Relaxed structures: Fm-3m NaCl(100) on Fm-3m Li2S(110)

6 cells of NaCl(100) on 4 of Li2S(110), with [001] along [001]; the film is strained by +1.9% and −3.9% in the plane and +0.7% along its normal. The learned potential PET-MAD placed the film on the substrate, for up to three pairs of terminations. DFT then relaxed up to 6 Å on each side of the interface, with the rest of the substrate held and the rest of the film rigid, and the same atoms of each slab alone.

The interface (42 Cl, 72 Li, 42 Na and 36 S atoms), relaxed in r2SCAN+rVV10:
192
Lattice="0 5.6598 0 -16.0083 0 0 0 0 50.4" pbc="T T F"
S -16.005 0 7.281
S -12.002 0 7.281
S -8 0 7.281
S -3.998 0 7.281
Li -14.005 4.395 7.345
Li -10.003 4.395 7.345
Li -6.001 4.395 7.345
Li -1.998 4.395 7.345
Li -14.005 1.264 7.351
Li -10.003 1.264 7.351
Li -6.001 1.264 7.351
Li -1.999 1.264 7.351
S -14.006 2.831 9.21
S -10.004 2.831 9.21
S -6.002 2.831 9.21
S -2 2.831 9.21
Li -12.006 1.399 9.252
Li -8.004 1.399 9.252
Li -4.002 1.399 9.252
Li 0.001 1.399 9.252
Li -12.006 4.262 9.253
Li -8.004 4.262 9.253
Li -4.002 4.262 9.253
Li 0 4.262 9.253
Li -14.007 1.413 11.241
Li -10.005 1.413 11.241
Li -6.003 1.413 11.241
Li -2.001 1.413 11.241
Li -14.005 4.248 11.24
Li -10.003 4.248 11.24
Li -6.001 4.248 11.24
Li -1.999 4.248 11.24
S -12.005 0 11.258
S -8.003 0 11.258
S -4.001 0 11.258
S 0.001 0 11.258
Li -12.006 1.415 13.232
Li -8.004 1.415 13.232
Li -4.002 1.415 13.232
Li 0 1.415 13.232
S -14.007 2.83 13.232
S -10.005 2.83 13.232
S -6.003 2.83 13.232
S -2.001 2.83 13.232
Li -12.006 4.245 13.232
Li -8.004 4.245 13.232
Li -4.002 4.245 13.232
Li 0 4.245 13.232
S -12.006 0 15.233
S -8.004 0 15.233
S -4.002 0 15.233
S 0 0 15.233
Li -14.007 1.415 15.233
Li -10.005 1.415 15.233
Li -6.003 1.415 15.233
Li -2.001 1.415 15.233
Li -14.007 4.245 15.233
Li -10.005 4.245 15.233
Li -6.003 4.245 15.233
Li -2.001 4.245 15.233
Li -12.006 1.415 17.234
Li -8.004 1.415 17.234
Li -4.002 1.415 17.234
Li 0 1.415 17.234
S -14.007 2.83 17.234
S -10.005 2.83 17.234
S -6.003 2.83 17.234
S -2.001 2.83 17.234
Li -12.006 4.245 17.234
Li -8.004 4.245 17.234
Li -4.002 4.245 17.234
Li 0 4.245 17.234
S -12.004 0.001 19.215
S -8.004 0.001 19.236
S -4.004 0.001 19.215
S 0 0 19.2
Li -14.017 1.413 19.232
Li -10.013 1.412 19.242
Li -5.995 1.412 19.241
Li -1.991 1.413 19.231
Li -14.017 4.248 19.232
Li -10.013 4.249 19.242
Li -5.995 4.249 19.241
Li -1.991 4.248 19.231
Li -12.049 1.408 21.228
Li -8.004 1.417 21.24
Li -3.959 1.407 21.226
Li 0 1.394 21.228
S -14.018 2.831 21.236
S -1.99 2.831 21.235
Li -8.004 4.246 21.24
Li -12.049 4.255 21.228
Li -3.959 4.255 21.227
Li 0 4.267 21.229
S -10.012 2.832 21.283
S -5.996 2.832 21.282
Li -10.029 1.274 23.126
Li -5.978 1.274 23.125
Li -10.028 4.393 23.121
Li -5.979 4.392 23.121
S -12.039 0.002 23.167
S -8.003 0.003 23.211
S -3.968 0.002 23.166
S -0.001 0.001 23.163
Li -14.017 1.377 23.201
Li -1.99 1.377 23.198
Li -14.016 4.286 23.203
Li -1.992 4.285 23.202
Cl -13.455 2.841 25.392
Cl -2.528 2.841 25.387
Na -13.306 0.014 25.949
Na -2.67 0.013 25.945
Na -7.988 0.016 26.087
Cl -7.987 2.846 26.154
Na -15.995 2.85 26.327
Na -5.239 2.849 26.435
Na -10.736 2.85 26.437
Cl -10.661 0.021 26.481
Cl -5.315 0.02 26.484
Cl -15.992 0.019 26.602
Na -7.986 2.851 29.033
Cl -13.312 0.022 29.111
Cl -7.987 0.021 29.139
Cl -2.661 0.022 29.112
Cl -15.991 2.852 29.126
Cl -10.692 2.852 29.141
Cl -5.281 2.852 29.141
Na -15.991 0.023 29.218
Na -10.643 0.023 29.182
Na -5.331 0.022 29.183
Na -13.345 2.852 29.23
Na -2.63 2.852 29.232
Cl -15.991 0.022 31.957
Na -13.323 0.022 31.957
Cl -10.655 0.022 31.957
Na -7.987 0.022 31.957
Cl -5.319 0.022 31.957
Na -2.651 0.022 31.957
Na -15.991 2.852 31.957
Cl -13.323 2.852 31.957
Na -10.655 2.852 31.957
Cl -7.987 2.852 31.957
Na -5.319 2.852 31.957
Cl -2.651 2.852 31.957
Na -15.991 0.022 34.752
Cl -13.323 0.022 34.752
Na -10.655 0.022 34.752
Cl -7.987 0.022 34.752
Na -5.319 0.022 34.752
Cl -2.651 0.022 34.752
Cl -15.991 2.852 34.752
Na -13.323 2.852 34.752
Cl -10.655 2.852 34.752
Na -7.987 2.852 34.752
Cl -5.319 2.852 34.752
Na -2.651 2.852 34.752
Cl -15.991 0.022 37.547
Na -13.323 0.022 37.547
Cl -10.655 0.022 37.547
Na -7.987 0.022 37.547
Cl -5.319 0.022 37.547
Na -2.651 0.022 37.547
Na -15.991 2.852 37.547
Cl -13.323 2.852 37.547
Na -10.655 2.852 37.547
Cl -7.987 2.852 37.547
Na -5.319 2.852 37.547
Cl -2.651 2.852 37.547
Cl -13.317 0.022 40.327
Cl -7.981 0.022 40.327
Cl -2.645 0.022 40.327
Cl -15.985 2.852 40.327
Cl -10.649 2.852 40.327
Cl -5.313 2.852 40.327
Na -15.981 0.03 40.36
Na -10.645 0.03 40.36
Na -5.309 0.03 40.36
Na -13.313 2.86 40.36
Na -7.977 2.86 40.36
Na -2.641 2.86 40.36
Na -13.319 0.025 43.078
Na -7.983 0.025 43.078
Na -2.647 0.025 43.078
Na -15.987 2.855 43.078
Na -10.651 2.855 43.078
Na -5.315 2.855 43.078
Cl -15.987 0.023 43.188
Cl -10.651 0.023 43.188
Cl -5.314 0.023 43.188
Cl -13.319 2.853 43.188
Cl -7.982 2.853 43.188
Cl -2.646 2.853 43.188

The strained slab of Fm-3m NaCl(100) alone (42 Cl and 42 Na atoms), relaxed in r2SCAN+rVV10:
84
Lattice="0 5.6598 0 -16.0083 0 0 0 0 30.24" pbc="T T F"
Cl -15.985 0.032 6.688
Cl -10.649 0.031 6.686
Cl -5.31 0.035 6.691
Cl -13.316 2.86 6.688
Cl -7.981 2.862 6.692
Cl -2.644 2.864 6.689
Na -13.317 0.03 6.802
Na -7.985 0.035 6.801
Na -2.643 0.037 6.797
Na -15.984 2.865 6.8
Na -10.649 2.862 6.799
Na -5.314 2.867 6.799
Na -15.988 0.036 9.502
Cl -13.317 0.024 9.541
Na -10.65 0.031 9.502
Cl -7.983 0.028 9.543
Na -5.315 0.035 9.503
Cl -2.646 0.03 9.542
Cl -15.985 2.857 9.544
Na -13.316 2.855 9.498
Cl -10.649 2.857 9.542
Na -7.981 2.861 9.505
Cl -5.313 2.861 9.544
Na -2.645 2.863 9.503
Cl -15.988 0.029 12.322
Na -13.32 0.029 12.322
Cl -10.652 0.029 12.322
Na -7.984 0.029 12.322
Cl -5.316 0.029 12.322
Na -2.648 0.029 12.322
Na -15.988 2.859 12.322
Cl -13.32 2.859 12.322
Na -10.652 2.859 12.322
Cl -7.984 2.859 12.322
Na -5.316 2.859 12.322
Cl -2.648 2.859 12.322
Na -15.988 0.029 15.118
Cl -13.32 0.029 15.118
Na -10.652 0.029 15.118
Cl -7.984 0.029 15.118
Na -5.316 0.029 15.118
Cl -2.648 0.029 15.118
Cl -15.988 2.859 15.118
Na -13.32 2.859 15.118
Cl -10.652 2.859 15.118
Na -7.984 2.859 15.118
Cl -5.316 2.859 15.118
Na -2.648 2.859 15.118
Cl -15.988 0.029 17.913
Na -13.32 0.029 17.913
Cl -10.652 0.029 17.913
Na -7.984 0.029 17.913
Cl -5.316 0.029 17.913
Na -2.648 0.029 17.913
Na -15.988 2.859 17.913
Cl -13.32 2.859 17.913
Na -10.652 2.859 17.913
Cl -7.984 2.859 17.913
Na -5.316 2.859 17.913
Cl -2.648 2.859 17.913
Na -15.978 0.036 20.726
Cl -13.314 0.029 20.693
Na -10.642 0.036 20.726
Cl -7.978 0.029 20.693
Na -5.306 0.036 20.726
Cl -2.642 0.029 20.693
Cl -15.982 2.858 20.693
Na -13.31 2.866 20.726
Cl -10.646 2.858 20.693
Na -7.974 2.866 20.726
Cl -5.309 2.858 20.693
Na -2.638 2.866 20.726
Na -13.316 0.032 23.444
Na -7.98 0.032 23.444
Na -2.644 0.032 23.444
Na -15.984 2.862 23.444
Na -10.648 2.862 23.444
Na -5.312 2.862 23.444
Cl -15.984 0.029 23.554
Cl -10.648 0.029 23.554
Cl -5.311 0.029 23.554
Cl -13.316 2.859 23.554
Cl -7.979 2.859 23.554
Cl -2.643 2.859 23.554
